Relaxed structures: Zn0.5Cd0.5S0.5625Te0.4375/CdS0.4375Se0.5625 on MgSe(110)

Each layer is strained to the substrate's lattice, and an alloy is one quasirandom cell.

Bulk Zn0.5Cd0.5S0.5625Te0.4375, strained in its (110) plane (8 Cd, 9 S, 7 Te and 8 Zn atoms), relaxed in r2SCAN+rVV10:
32
Lattice="8.3919 0 0 0 11.868 0 0 0 8.3413" pbc="T T T"
Zn 3.987 0.031 0.83
Te 6.292 4.427 0.9
S 2.041 10.558 0.869
Zn 0.212 0.174 0.974
Te 2.086 4.287 1.041
Zn 4.142 5.861 1.011
Cd 0.06 6.234 1.019
Te 6.342 10.662 1.017
S 0.197 1.333 3.037
Cd 6.441 2.677 3.037
Te 4.142 7.386 3.106
Cd 2.04 9.23 3.104
Te 4.038 1.28 3.162
S 0.079 7.57 3.206
Zn 1.956 2.861 3.269
Cd 6.382 9.028 3.28
Cd 3.985 5.612 5.246
Cd 0.031 0.055 5.272
S 1.961 4.099 5.254
Te 6.4 4.259 5.304
Cd 0.208 6.015 5.255
S 6.215 10.609 5.27
S 2.162 10.477 5.373
Zn 4.153 11.77 5.418
Zn 2.076 2.762 7.201
S 0.192 7.649 7.232
Cd 6.406 8.937 7.176
S 4.135 1.421 7.259
Zn 6.282 2.615 7.328
Te 4.035 7.482 7.323
Zn 1.986 9.152 7.304
S 0.04 1.508 7.386

Bulk CdS0.4375Se0.5625, strained in its (110) plane (16 Cd, 7 S and 9 Se atoms), relaxed in r2SCAN+rVV10:
32
Lattice="8.3919 0 0 0 11.868 0 0 0 8.5977" pbc="T T T"
S 2.089 4.456 1.107
Se 6.3 4.458 1.106
Cd 0.061 5.972 1.138
Cd 4.132 5.957 1.143
S 2.084 10.347 1.108
S 6.31 10.355 1.113
Cd 0.004 11.81 1.137
Cd 4.194 11.754 1.083
S 0.026 1.426 3.201
Se 4.175 1.435 3.202
Cd 6.356 2.894 3.223
Cd 2.04 2.967 3.16
S 4.173 7.448 3.2
S 0.023 7.451 3.2
Cd 6.292 8.847 3.16
Cd 2.099 8.921 3.221
Cd 0.063 0.014 5.309
Se 2.09 4.444 5.346
Se 6.301 4.455 5.342
Cd 0.004 6.042 5.307
Cd 4.191 6.028 5.304
S 2.082 10.343 5.338
Se 6.309 10.346 5.34
Cd 4.133 11.826 5.369
Se 0.024 1.421 7.543
Se 4.172 1.432 7.547
Cd 6.299 2.981 7.524
Se 0.023 7.428 7.543
Se 4.172 7.43 7.544
Cd 2.091 9.044 7.522
Cd 2.092 3.053 7.592
Cd 6.299 8.972 7.59

A superlattice of the two layers (48 Cd, 32 S, 18 Se, 14 Te and 16 Zn atoms), relaxed in r2SCAN:
128
Lattice="8.3919 0 0 0 11.868 0 0 0 33.878" pbc="T T T"
Te 6.271 4.568 0.945
Zn 4.139 6.028 0.907
S 2.067 10.575 1.032
Zn 4.02 11.864 1.009
Zn 0.21 0.135 1.077
Te 6.349 10.609 1.062
Te 2.102 4.446 1.219
Cd 0.035 6.308 1.229
Cd 6.429 2.758 3.033
S 0.181 1.397 3.08
Te 4.147 7.453 3.089
Te 4.052 1.335 3.266
Cd 2.054 9.275 3.265
Zn 1.963 2.904 3.357
S 0.075 7.652 3.382
Cd 6.368 9.084 3.395
Cd 3.997 5.67 5.232
Cd 0.018 0.138 5.339
S 1.973 4.15 5.345
Te 6.4 4.297 5.351
Cd 0.2 6.05 5.385
S 6.214 10.673 5.372
S 2.157 10.568 5.488
Zn 4.16 11.841 5.527
Zn 2.075 2.827 7.299
Te 4.023 7.528 7.341
S 0.185 7.709 7.34
Cd 6.394 8.99 7.282
S 4.137 1.492 7.358
Zn 6.276 2.694 7.41
Zn 1.979 9.21 7.395
S 0.034 1.575 7.466
Zn 3.989 0.091 9.255
Te 6.285 4.486 9.332
S 2.041 10.622 9.295
Zn 0.201 0.232 9.389
Zn 4.139 5.931 9.392
Te 2.089 4.347 9.476
Cd 0.057 6.286 9.458
Te 6.337 10.716 9.461
S 0.187 1.402 11.447
Cd 6.424 2.743 11.488
Te 4.136 7.448 11.499
Cd 2.044 9.296 11.532
Te 4.032 1.326 11.585
S 0.066 7.655 11.616
Zn 1.957 2.912 11.701
Cd 6.36 9.104 11.746
Cd 3.984 5.672 13.641
Cd 0.198 6.078 13.621
Cd 0.026 0.122 13.671
S 1.959 4.166 13.677
Te 6.397 4.339 13.752
S 2.146 10.515 13.815
S 6.218 10.652 13.769
Zn 4.146 11.824 13.838
S 4.154 1.536 15.613
Zn 2.076 2.856 15.656
Te 4.068 7.515 15.734
S 0.17 7.593 15.673
Cd 6.435 8.978 15.678
Zn 1.972 9.087 15.684
S 0.017 1.595 15.755
Zn 6.278 2.72 15.788
S 2.071 4.262 17.559
Cd 0.086 5.883 17.611
Cd 4.164 11.779 17.605
Se 6.333 4.29 17.691
S 2.054 10.341 17.657
S 6.314 10.416 17.772
Cd 0.015 11.864 17.755
Cd 4.13 5.737 17.879
Cd 2.033 2.924 19.726
S 0.017 7.356 19.706
Cd 6.287 8.785 19.73
Cd 2.094 8.85 19.749
Se 4.166 1.386 19.792
S 4.171 7.361 19.843
S 0.035 1.383 19.875
Cd 6.36 2.835 19.884
Se 2.09 4.402 21.914
Cd 0.009 6.009 21.864
S 2.089 10.249 21.9
Se 6.309 10.266 21.926
Cd 0.071 11.787 21.94
Cd 4.132 11.75 21.942
Se 6.303 4.421 21.971
Cd 4.189 5.988 21.973
Se 4.17 1.361 24.127
Cd 6.304 2.903 24.12
Se 0.031 7.371 24.123
Cd 2.092 8.996 24.114
Se 0.033 1.35 24.16
Cd 2.094 2.993 24.152
Se 4.172 7.387 24.197
Cd 6.308 8.915 24.184
S 2.089 4.388 26.278
Se 6.311 4.399 26.287
Cd 0.069 5.92 26.326
S 2.088 10.29 26.31
S 6.314 10.309 26.297
Cd 4.194 11.708 26.287
Cd 4.135 5.883 26.369
Cd 0.012 11.759 26.367
Cd 2.039 2.91 28.336
Cd 6.299 8.782 28.323
S 0.03 1.365 28.439
Se 4.18 1.388 28.415
Cd 6.367 2.843 28.401
S 0.028 7.38 28.409
S 4.179 7.383 28.418
Cd 2.103 8.858 28.422
Se 2.097 4.399 30.518
Se 6.306 4.401 30.524
Cd 4.196 5.984 30.539
S 2.101 10.293 30.536
Se 6.297 10.293 30.486
Cd 0.065 11.797 30.546
Cd 0.01 5.994 30.552
Cd 4.138 11.786 30.593
Cd 6.311 2.847 32.652
Cd 2.091 2.977 32.724
Se 0.06 7.475 32.743
Cd 6.278 8.92 32.734
Se 0.056 1.324 32.803
Se 4.152 1.33 32.827
Se 4.123 7.404 32.775
Cd 2.1 9.119 32.793
